Relaxed point defects in InAl4Sb5 (Imm2)

Each is one defect in a periodic cell, named by the atoms that it adds and removes. Nearby atoms may have rearranged, and its site needn't be the most stable one. Unless it was free, the lattice is the bulk crystal's, which may come from another functional.

One interstitial Br atom (Al20BrIn5Sb25, charge +1), relaxed in r2SCAN+rVV10:
51
Lattice="-8.803 0 6.2303 2.2007 11.0107 3.1152 -4.4015 0 -12.4606" pbc="T T T"
Sb -4.428 2.185 -10.843
Al -6.604 2.239 -9.307
Sb -6.648 4.416 -7.768
Sb -2.115 8.489 -7.582
In -8.889 0.022 -6.254
Al -4.445 4.533 -6.284
In -4.41 0.03 -6.207
Al -8.799 4.442 -6.187
Al -4.384 8.772 -6.212
Sb -4.436 11.005 -4.787
Sb -4.493 2.405 -4.71
Sb -8.822 2.305 -4.621
Sb -8.808 6.599 -4.62
Sb -4.375 6.638 -4.644
Al -2.186 2.841 -3.527
Al -6.574 6.629 -3.152
Al -11.013 2.233 -3.114
Al -6.625 2.299 -3.112
Al -11.005 6.484 -3.103
Al -2.195 6.637 -3.08
Br -1.524 0.614 -2.948
In -10.883 10.786 -2.885
Sb -6.684 0.022 -1.741
Sb -6.547 4.483 -1.605
Sb -11.017 4.364 -1.526
Sb -2.208 4.478 -1.491
Sb -6.608 8.725 -1.526
Sb -2.182 8.745 -1.463
Al -8.748 4.648 -0.158
In -8.862 0.046 0.037
Al 0.01 4.254 -0.019
Al -4.43 4.48 0.011
Al -4.415 8.769 -0.015
Al -0.023 8.397 0.067
Al -8.717 8.717 0.098
In -4.684 0.06 0.152
Sb -8.67 2.545 1.381
Sb -8.83 11.005 1.419
Sb -0.018 6.298 1.642
Sb -4.424 6.636 1.587
Sb -4.411 2.374 1.654
Sb -8.767 6.592 1.659
Sb -0.145 10.124 2.121
Al -6.645 2.316 3.117
Al -2.239 6.548 3.112
Al -6.582 6.553 3.171
Sb -6.706 0.011 4.493
Sb -6.581 4.401 4.744
Sb -6.634 8.691 4.752
Sb -2.212 8.656 4.761
Al -4.437 8.729 6.258

One interstitial Br atom (Al20BrIn5Sb25, atomic moments summing to 0.5 μB), relaxed in r2SCAN+rVV10:
51
Lattice="-8.803 0 6.2303 2.2007 11.0107 3.1152 -4.4015 0 -12.4606" pbc="T T T"
Sb -4.425 2.189 -10.841
Al -6.615 2.254 -9.32
Sb -6.627 0 -7.927
Sb -6.656 4.432 -7.782
Sb -2.091 8.512 -7.575
In -8.878 0.028 -6.267
Al -4.457 4.545 -6.29
Al -4.404 8.782 -6.263
In -4.41 0.045 -6.217
Al -8.797 4.45 -6.182
Sb -4.499 2.425 -4.726
Sb -4.376 6.663 -4.666
Sb -8.818 2.307 -4.618
Sb -8.848 6.583 -4.58
Al -2.172 2.791 -3.546
Al -6.575 6.642 -3.168
Al -11.014 2.237 -3.109
Al -6.615 2.299 -3.113
Al -11.056 6.491 -3.084
Al -2.199 6.648 -3.088
Br -1.717 0.595 -2.917
In -10.877 10.817 -2.921
Sb -6.645 0.038 -1.72
Sb -6.533 4.498 -1.622
Sb -11.018 4.369 -1.515
Sb -2.207 4.473 -1.53
Sb -6.608 8.733 -1.528
Sb -2.188 8.759 -1.469
Al -8.727 4.66 -0.163
Al -0.001 4.237 -0.038
Al -4.411 4.487 -0.004
Al -4.416 8.792 -0.014
In -4.573 0.01 0.114
In -8.828 0.079 0.061
Al -0.018 8.469 0.065
Al -8.707 8.717 0.115
Sb -8.661 2.574 1.383
Sb -8.804 11.009 1.433
Sb -4.397 2.36 1.605
Sb -0.035 6.293 1.594
Sb -4.42 6.644 1.576
Sb -8.753 6.595 1.671
Sb -0.081 9.784 2.359
Al -6.619 2.319 3.086
Al -2.23 6.58 3.109
Al -6.566 6.563 3.179
Sb -6.693 0.028 4.48
Sb -6.571 4.395 4.736
Sb -6.644 8.708 4.744
Sb -2.299 8.642 4.817
Al -4.492 8.709 6.307

One interstitial Br atom (Al40BrIn10Sb50, charge -1), relaxed in r2SCAN+rVV10:
101
Lattice="2.2007 -11.0107 9.3455 8.803 0 -12.4606 6.6022 11.0107 9.3455" pbc="T T T"
Sb 6.592 0.027 -7.927
Sb 11.023 4.405 -7.771
Al 8.791 -4.457 -6.173
In 8.816 0 -6.239
Sb 8.796 -6.632 -4.63
Sb 8.794 -2.3 -4.62
Sb 8.81 2.318 -4.644
Sb 13.209 6.599 -4.638
Al 11.006 -6.542 -3.113
Al 6.607 -2.264 -3.106
Al 11.006 -2.25 -3.124
Al 6.626 2.253 -3.117
Al 11.005 2.254 -3.128
Al 11.006 6.55 -3.122
Sb 2.206 -0.025 -1.7
Sb 6.633 0.005 -1.725
Sb 11.009 0.005 -1.715
Sb 11.012 -8.664 -1.52
Sb 6.608 -4.412 -1.524
Sb 11.015 -4.39 -1.53
Sb 6.594 4.403 -1.525
Sb 10.965 4.399 -1.532
Sb 15.277 8.808 -1.529
Al 8.812 -8.749 -0.012
Al 4.384 -4.46 0.036
Al 8.811 -4.455 -0.009
Al 13.214 -4.453 -0.004
In 8.814 -0.012 0.009
In 13.21 -0.002 -0.004
In 4.439 0.051 -0.019
Al 8.784 4.438 0.008
Al 13.14 4.416 0.013
Al 13.14 8.788 0.013
Sb 4.532 -6.736 1.599
Sb 8.847 -6.604 1.585
Sb 8.855 -2.328 1.597
Sb 13.225 -2.319 1.589
Sb 4.537 -2.207 1.6
Sb 4.399 2.329 1.606
Sb 8.802 2.304 1.602
Sb 13.188 2.299 1.608
Sb 8.813 6.586 1.598
Sb 13.222 6.604 1.575
In 6.601 -10.985 3.125
Al 6.673 -6.595 3.139
Al 11.037 -6.559 3.112
Al 2.199 -2.316 3.063
Al 11.038 -2.266 3.113
Al 15.415 -2.282 3.105
Al 6.683 -2.222 3.13
Al 2.199 2.244 3.12
Al 6.597 2.236 3.108
Al 11.002 2.226 3.118
Al 15.405 2.252 3.092
Al 6.609 6.544 3.121
Al 11.028 6.551 3.113
Sb 2.19 -0.027 4.486
Sb 10.998 -0.017 4.534
Sb 15.391 -0.005 4.473
Sb 6.631 0.011 4.557
Sb 6.595 -4.403 4.692
Sb 11.003 -4.41 4.704
Sb 6.593 4.38 4.69
Sb 11.031 4.382 4.685
Sb 11.034 8.705 4.689
Sb 6.611 -8.698 4.756
Sb 2.206 -4.416 4.846
Al 4.392 -8.777 6.247
Al 8.791 -4.458 6.222
In 4.375 -0.016 6.203
In 13.221 -0.022 6.22
In 17.567 0.06 6.204
Al 8.813 4.429 6.175
Al 13.21 4.444 6.246
Al 4.402 4.456 6.233
Al 8.812 8.769 6.154
Al 4.422 -4.457 6.287
In 8.818 0.024 6.28
Sb 8.812 6.608 7.662
Sb 4.414 -6.626 7.839
Sb 4.415 -2.305 7.843
Sb 8.793 -2.329 7.826
Sb 13.169 -2.331 7.825
Sb 4.383 2.299 7.793
Sb 13.222 2.291 7.808
Sb 8.815 2.346 7.856
Al 10.982 -2.291 9.344
Al 6.564 2.204 9.315
Al 11.047 2.19 9.335
Al 6.605 -6.563 9.361
Al 6.607 -2.267 9.351
Al 6.634 6.552 9.376
Sb 6.608 -0.021 10.745
Sb 11.001 -0.046 10.754
Sb 6.613 -4.408 10.934
Sb 6.485 4.279 10.941
Br 8.809 6.554 10.907
Al 8.809 4.463 12.442
In 8.797 0.014 12.465
Sb 8.796 -2.316 14.03
Sb 8.81 2.316 14.062
